Relaxed structures: R32 Ga7Te10(01-12) on Ima2 Ca2Al2O5(010)

1 cell of Ga7Te10(01-12) on 2 of Ca2Al2O5(010), with [01-1-1] along [001]; the film is strained by +2.0% and +0.0% in the plane and −0.6% along its normal. The learned potential PET-MAD placed the film on the substrate, for up to three pairs of terminations. DFT then relaxed up to 6 Å on each side of the interface, with the rest of the substrate held and the rest of the film rigid, and the same atoms of each slab alone.

The interface (56 Al, 56 Ca, 56 Ga, 140 O and 80 Te atoms), relaxed in r2SCAN+rVV10:
388
Lattice="10.4283 0 0 0 14.3772 0 0 0 61.44" pbc="T T F"
O 1.18 7.242 6.86
O 6.394 7.242 6.86
O 1.181 14.325 6.862
O 6.395 14.325 6.862
O 0.648 10.782 7.206
O 5.862 10.782 7.206
O 2.862 2.013 7.605
O 8.076 2.013 7.605
O 2.862 5.177 7.598
O 8.076 5.177 7.598
Al 2.284 10.78 7.635
Al 7.498 10.78 7.635
Ca 5.212 1.569 7.733
Ca 10.427 1.569 7.733
Ca 5.211 5.621 7.721
Ca 10.425 5.621 7.721
Ca 5.213 8.822 7.946
Ca 10.427 8.822 7.946
Ca -0.001 12.743 7.946
Ca 5.213 12.743 7.946
Al 2.467 0.213 8.025
Al 7.681 0.213 8.025
Al 2.467 6.979 8.024
Al 7.681 6.979 8.024
O 2.881 9.244 8.13
O 8.095 9.244 8.13
O 2.881 12.314 8.133
O 8.095 12.314 8.133
Al 2.478 3.597 8.259
Al 7.693 3.597 8.259
O 0.705 3.598 8.607
O 5.919 3.598 8.607
O 3.99 0.144 9.126
O 9.204 0.144 9.126
O 3.99 7.039 9.127
O 9.205 7.039 9.127
O 1.393 0.234 9.434
O 6.607 0.234 9.434
O 1.393 6.954 9.433
O 6.607 6.954 9.433
O 3.278 3.597 9.852
O 8.492 3.597 9.852
Al 5.033 3.596 10.186
Al 10.247 3.596 10.186
O 0.16 9.209 10.295
O 5.374 9.209 10.295
O 0.159 12.358 10.295
O 5.373 12.358 10.295
Ca 2.641 8.728 10.444
Ca 7.855 8.728 10.444
Ca 2.642 12.837 10.443
Ca 7.856 12.837 10.443
Al 0.059 7.196 10.62
Al 5.273 7.196 10.62
Al 0.059 14.366 10.621
Al 5.274 14.366 10.621
Ca 2.648 1.59 10.785
Ca 7.862 1.59 10.785
Ca 2.646 5.601 10.786
Ca 7.861 5.601 10.786
O 0.1 2.046 10.931
O 5.314 2.046 10.931
O 0.103 5.143 10.936
O 5.317 5.143 10.936
Al 5.027 10.783 10.992
Al 10.242 10.783 10.992
O 3.263 10.783 11.336
O 8.477 10.783 11.336
O 3.935 7.336 11.906
O 9.149 7.336 11.906
O 3.934 14.229 11.906
O 9.148 14.229 11.906
O 1.328 7.34 12.022
O 6.542 7.34 12.022
O 1.328 14.226 12.022
O 6.542 14.226 12.022
O 0.645 10.783 12.576
O 5.859 10.783 12.576
Al 2.401 10.783 12.908
Al 7.615 10.783 12.908
O 2.733 2.027 13.014
O 7.948 2.027 13.014
O 2.733 5.162 13.014
O 7.948 5.162 13.014
Ca 0.016 1.544 13.181
Ca 5.23 1.544 13.181
Ca 0.016 5.645 13.181
Ca 5.23 5.645 13.181
Al 2.657 0 13.309
Al 7.871 0 13.309
Al 2.657 7.189 13.309
Al 7.871 7.189 13.309
Ca 0.016 8.732 13.437
Ca 5.23 8.732 13.437
Ca 0.016 12.834 13.437
Ca 5.23 12.834 13.437
O 2.733 9.216 13.604
O 7.948 9.216 13.604
O 2.733 12.35 13.604
O 7.948 12.35 13.604
Al 2.401 3.594 13.71
Al 7.615 3.594 13.71
O 0.645 3.594 14.042
O 5.859 3.594 14.042
O 1.347 0.146 14.644
O 6.562 0.146 14.644
O 1.347 7.043 14.644
O 6.562 7.043 14.644
O 3.955 0.146 14.67
O 9.169 0.146 14.67
O 3.955 7.043 14.67
O 9.169 7.043 14.67
O 3.252 3.594 15.272
O 8.466 3.594 15.272
Al 5.008 3.594 15.603
Al 10.222 3.594 15.603
O 0.126 9.216 15.709
O 5.341 9.216 15.709
O 0.126 12.35 15.709
O 5.341 12.35 15.709
Ca 2.623 8.732 15.876
Ca 7.837 8.732 15.876
Ca 2.623 12.834 15.876
Ca 7.837 12.834 15.876
Al 0.05 0 16.005
Al 5.264 0 16.005
Al 0.05 7.189 16.005
Al 5.264 7.189 16.005
Ca 2.623 1.544 16.133
Ca 7.837 1.544 16.133
Ca 2.623 5.645 16.133
Ca 7.837 5.645 16.133
O 0.126 2.027 16.3
O 5.341 2.027 16.3
O 0.126 5.162 16.3
O 5.341 5.162 16.3
Al 5.008 10.783 16.406
Al 10.222 10.783 16.406
O 3.252 10.783 16.737
O 8.466 10.783 16.737
O 3.955 7.335 17.339
O 9.169 7.335 17.339
O 3.955 14.231 17.339
O 9.169 14.231 17.339
O 1.347 7.335 17.365
O 6.562 7.335 17.365
O 1.347 14.231 17.365
O 6.562 14.231 17.365
O 0.645 10.783 17.967
O 5.859 10.783 17.967
Al 2.401 10.783 18.299
Al 7.615 10.783 18.299
O 2.733 2.027 18.405
O 7.948 2.027 18.405
O 2.733 5.162 18.405
O 7.948 5.162 18.405
Ca 0.016 1.544 18.572
Ca 5.23 1.544 18.572
Ca 0.016 5.645 18.572
Ca 5.23 5.645 18.572
Al 2.657 0 18.7
Al 7.871 0 18.7
Al 2.657 7.189 18.7
Al 7.871 7.189 18.7
Ca 0.016 8.732 18.828
Ca 5.23 8.732 18.828
Ca 0.016 12.834 18.828
Ca 5.23 12.834 18.828
O 2.733 9.216 18.995
O 7.948 9.216 18.995
O 2.733 12.35 18.995
O 7.948 12.35 18.995
Al 2.401 3.594 19.101
Al 7.615 3.594 19.101
O 0.645 3.594 19.433
O 5.859 3.594 19.433
O 1.335 0.138 20.013
O 6.531 0.151 19.973
O 6.537 7.031 19.967
O 9.149 0.129 20.117
O 3.924 0.163 20.097
O 1.344 7.045 20.056
O 3.926 7.026 20.117
O 9.155 7.064 20.128
O 8.491 3.594 20.649
O 3.26 3.589 20.662
Al 5.017 3.605 21.013
Al 10.241 3.595 21.011
O 5.263 12.326 21.018
O 0.186 9.217 21.081
O 5.239 9.204 21.059
O 0.137 12.328 21.134
Ca 2.657 8.76 21.217
Ca 7.855 8.778 21.23
Ca 2.65 12.813 21.241
Ca 7.854 12.755 21.201
Al 0.065 0.006 21.383
Al 5.28 7.154 21.374
Al 0.067 7.251 21.447
Al 5.262 14.361 21.375
Ca 7.851 5.631 21.494
Ca 2.668 1.559 21.577
Ca 7.826 1.573 21.574
Ca 2.643 5.599 21.625
O 0.181 2.014 21.678
O 5.341 2.028 21.711
O 0.157 5.162 21.729
O 5.343 5.187 21.704
Al 10.282 10.747 21.844
Al 4.989 10.78 21.764
O 8.533 10.755 22.138
O 3.241 10.786 22.172
O 6.635 7.415 22.523
O 6.624 14.118 22.52
O 1.34 14.204 22.675
O 1.367 7.384 22.8
O 4.003 14.207 22.825
O 3.988 7.324 22.944
O 9.285 7.411 22.925
O 9.182 14.25 22.902
O 5.961 10.801 23.234
O 0.682 10.715 23.446
O 8.211 2.397 23.691
O 2.854 4.753 23.734
Al 7.673 10.746 23.708
O 8.106 5.322 23.782
Al 2.465 10.831 23.781
Ca 10.334 1.601 23.922
Al 7.702 7.207 23.93
Al 7.674 14.027 23.929
Ca 5.303 1.684 24.043
Ca 0.16 5.567 23.973
Al 2.585 7.596 24.037
Al 2.533 14.269 23.99
O 2.844 1.797 24.059
Ca 5.075 5.51 24.096
Ca 10.414 12.748 24.244
Ca 5.35 8.8 24.267
O 8.06 12.32 24.337
Ca 5.195 12.731 24.335
O 8.013 9.153 24.358
O 2.807 12.44 24.381
Al 7.574 3.797 24.457
O 2.858 9.283 24.473
Ca 10.288 8.871 24.607
Al 2.393 3.387 24.667
O 0.616 3.503 24.819
O 5.912 3.646 24.767
O 6.44 0.103 25.046
O 6.388 7.073 25.091
O 1.258 0.016 25.297
O 1.786 6.949 25.506
Ga 5.589 10.673 26.562
Ga 0.084 3.425 26.668
Te 8.774 5.353 26.831
Te 9.193 1.155 26.945
Ga 0.898 13.959 27.068
Ga 2.316 6.394 27.241
Te 10.324 11.535 27.22
Te 7.66 8.982 27.324
Te 2.591 3.723 27.371
Te 6.139 13.196 27.641
Te 4.91 6.698 28.04
Te 3.386 10.313 28.278
Te 5.903 2.535 28.66
Ga 8.201 12.047 28.79
Te 2.442 0.2 29.07
Ga 4.238 12.577 29.319
Ga 8.226 1.741 29.382
Ga 9.417 5.49 29.404
Te 0.944 7.266 29.453
Ga 5.013 8.833 29.664
Ga 5.452 4.784 29.847
Te 7.562 9.73 29.999
Te 10.185 3.155 30.431
Te 8.622 13.873 30.698
Ga 0.836 13.657 31.038
Te 7.443 6.014 31.129
Te 0.817 11.001 31.116
Te 3.421 4.346 31.517
Te 4.915 12.652 31.771
Ga 2.223 6.701 31.998
Te 4.236 8.472 32.16
Ga 8.453 3.797 32.376
Ga 3.159 10.881 32.383
Te 1.485 0.818 32.99
Te 6.7 2.036 32.997
Ga 4.95 3.804 33.613
Ga 10.24 10.876 33.606
Te 9.163 8.467 33.827
Ga 0.751 6.702 33.995
Te 8.484 12.646 34.218
Te 9.975 4.352 34.471
Te 5.908 6.025 34.754
Te 2.175 11.027 34.862
Ga 2.253 13.675 34.931
Te 4.881 13.915 35.407
Te 3.252 3.143 35.569
Te 5.775 9.68 35.969
Ga 7.852 4.762 36.063
Te 2.095 7.335 36.219
Ga 8.231 8.92 36.299
Ga 4.003 5.514 36.562
Ga 9.282 12.7 36.652
Ga 5.063 1.74 36.911
Te 0.77 0.135 36.995
Ga 5.428 11.962 37.148
Te 7.522 2.484 37.25
Te 10.037 10.329 37.645
Te 8.411 6.72 37.798
Ga 0.611 6.482 38.275
Te 0.686 3.833 38.35
Te 7.38 13.205 38.462
Te 3.313 11.534 38.742
Te 4.807 5.463 38.995
Ga 2.115 13.89 39.223
Te 4.128 1.283 39.385
Ga 3.051 3.693 39.608
Ga 8.345 10.986 39.601
Te 1.377 8.006 40.215
Te 6.592 9.224 40.222
Ga 10.132 3.688 40.831
Ga 4.841 10.993 40.837
Te 9.055 1.279 41.052
Ga 0.642 13.89 41.22
Te 8.376 5.457 41.443
Te 9.867 11.541 41.696
Te 5.8 13.214 41.979
Te 2.067 3.839 42.087
Ga 2.145 6.486 42.156
Te 4.772 6.726 42.633
Te 3.144 10.332 42.794
Te 5.667 2.491 43.194
Ga 7.743 11.951 43.288
Te 1.987 0.146 43.444
Ga 8.123 1.732 43.524
Ga 3.895 12.702 43.787
Ga 9.174 5.511 43.877
Ga 4.955 8.929 44.136
Te 0.662 7.323 44.22
Ga 5.319 4.773 44.373
Te 7.414 9.673 44.475
Te 9.928 3.14 44.87
Te 8.303 13.909 45.023
Ga 0.503 13.671 45.5
Te 0.578 11.021 45.575
Te 7.272 6.017 45.687
Te 3.205 4.346 45.967
Te 4.699 12.652 46.221
Ga 2.006 6.701 46.447
Te 4.019 8.472 46.61
Ga 8.237 3.797 46.826
Ga 2.943 10.881 46.833
Te 1.269 0.818 47.44
Te 6.484 2.036 47.447
Ga 4.733 3.804 48.062
Ga 10.024 10.876 48.056
Te 8.947 8.467 48.277
Ga 0.534 6.702 48.445
Te 8.268 12.646 48.668
Te 9.759 4.352 48.921
Te 5.691 6.025 49.204
Te 1.963 10.987 49.307
Ga 1.99 13.623 49.346
Te 4.626 13.847 49.873
Te 3.039 3.122 49.998
Ga 7.65 4.798 50.536
Te 1.802 7.306 50.682
Ga 8.25 8.919 50.822
Ga 3.729 5.56 50.94
Te 5.714 9.593 50.992
Ga 8.975 12.558 51.17
Ga 4.941 1.733 51.254
Te 0.455 0.15 51.369
Te 7.351 2.5 51.692
Ga 5.228 12.044 51.787
Te 9.945 10.34 52.176
Te 8.213 6.698 52.3
Ga 0.382 6.375 52.854
Ga 2.374 13.778 52.921
Te 7.199 13.253 52.983
Te 0.306 3.76 53.075
Te 3.181 11.441 53.339
Te 4.487 5.462 53.415
Ga 2.755 3.606 53.497
Ga 7.287 10.261 53.72
Te 3.972 1.294 53.779
Te 1.343 7.855 54.604

The strained slab of R32 Ga7Te10(01-12) alone (56 Ga and 80 Te atoms), relaxed in r2SCAN+rVV10:
136
Lattice="10.4283 0 0 0 14.3772 0 0 0 43.2" pbc="T T F"
Te 6.639 9.105 7.043
Te 9.217 1.305 8.328
Ga 5.428 10.653 8.379
Te 9.893 11.447 8.614
Te 2.444 3.796 8.679
Te 8.72 5.594 8.674
Ga 10.33 3.61 9.004
Te 5.973 13.13 9.153
Ga 0.21 13.729 9.355
Te 5.1 6.684 9.829
Te 3.334 10.287 9.993
Ga 2.662 5.868 10.08
Te 5.804 2.491 10.43
Ga 7.995 11.83 10.352
Te 2.268 0.157 10.723
Ga 8.214 1.711 10.825
Ga 4.14 12.614 11.018
Ga 9.282 5.639 11.169
Te 0.948 7.31 11.384
Ga 5.125 8.885 11.376
Ga 5.579 4.755 11.653
Te 7.586 9.633 11.662
Te 10.131 3.185 11.97
Te 8.597 13.798 12.138
Te 0.807 10.988 12.808
Ga 0.784 13.631 12.79
Te 7.437 6.048 13.025
Te 3.423 4.343 13.214
Te 4.917 12.65 13.467
Ga 2.225 6.699 13.694
Te 4.238 8.47 13.857
Ga 8.455 3.795 14.073
Ga 3.162 10.879 14.079
Te 1.487 0.816 14.686
Te 6.702 2.033 14.693
Ga 4.952 3.802 15.309
Ga 10.242 10.874 15.303
Te 9.165 8.465 15.524
Ga 0.753 6.699 15.692
Te 8.486 12.644 15.914
Te 9.977 4.35 16.168
Te 5.91 6.023 16.451
Te 2.177 11.025 16.558
Ga 2.255 13.672 16.627
Te 4.883 13.912 17.104
Te 3.255 3.141 17.266
Te 5.777 9.678 17.665
Ga 7.854 4.76 17.76
Te 2.098 7.333 17.916
Ga 8.233 8.918 17.996
Ga 4.005 5.511 18.259
Ga 9.284 12.697 18.349
Ga 5.065 1.738 18.608
Te 0.772 0.132 18.691
Ga 5.43 11.96 18.844
Te 7.524 2.482 18.947
Te 10.039 10.326 19.341
Te 8.413 6.718 19.494
Te 0.688 3.83 20.047
Ga 0.613 6.48 19.971
Te 7.382 13.203 20.158
Te 3.315 11.532 20.439
Te 4.809 5.461 20.692
Ga 2.117 13.888 20.919
Te 4.13 1.281 21.082
Ga 3.054 3.69 21.304
Ga 8.347 10.983 21.298
Te 1.379 8.004 21.911
Te 6.594 9.222 21.918
Ga 10.134 3.686 22.528
Ga 4.843 10.99 22.534
Te 9.057 1.276 22.749
Ga 0.644 13.888 22.917
Te 8.378 5.455 23.139
Te 9.869 11.538 23.393
Te 5.802 13.211 23.676
Te 2.069 3.836 23.783
Ga 2.147 6.484 23.852
Te 4.774 6.724 24.329
Te 3.146 10.329 24.491
Te 5.669 2.489 24.89
Ga 7.746 11.948 24.985
Te 1.989 0.144 25.141
Ga 8.125 1.729 25.221
Ga 3.897 12.7 25.484
Ga 9.176 5.509 25.573
Ga 4.957 8.927 25.833
Te 0.664 7.321 25.916
Ga 5.322 4.771 26.069
Te 7.416 9.67 26.172
Te 9.93 3.138 26.566
Te 8.305 13.906 26.719
Ga 0.505 13.668 27.196
Te 0.58 11.019 27.272
Te 7.274 6.014 27.383
Te 3.207 4.343 27.663
Te 4.701 12.65 27.917
Ga 2.009 6.699 28.144
Te 4.021 8.47 28.307
Ga 8.239 3.795 28.523
Ga 2.945 10.879 28.529
Te 1.271 0.816 29.136
Te 6.486 2.033 29.143
Ga 4.735 3.802 29.759
Ga 10.026 10.874 29.753
Te 8.949 8.465 29.974
Ga 0.536 6.699 30.142
Te 8.27 12.644 30.364
Te 9.761 4.35 30.618
Te 5.694 6.023 30.901
Te 1.965 10.985 31.003
Ga 1.992 13.621 31.043
Te 4.628 13.844 31.57
Te 3.042 3.12 31.694
Ga 7.652 4.796 32.233
Te 1.804 7.304 32.379
Ga 8.252 8.917 32.518
Ga 3.732 5.558 32.637
Te 5.716 9.591 32.688
Ga 8.977 12.556 32.867
Ga 4.944 1.731 32.951
Te 0.457 0.148 33.066
Te 7.353 2.498 33.389
Ga 5.23 12.042 33.483
Te 9.947 10.337 33.872
Te 8.215 6.696 33.996
Ga 0.384 6.373 34.55
Ga 2.376 13.776 34.617
Te 7.201 13.25 34.679
Te 0.308 3.758 34.772
Te 3.183 11.438 35.035
Te 4.489 5.46 35.111
Ga 2.757 3.603 35.194
Ga 7.29 10.258 35.417
Te 3.974 1.292 35.475
Te 1.345 7.853 36.3
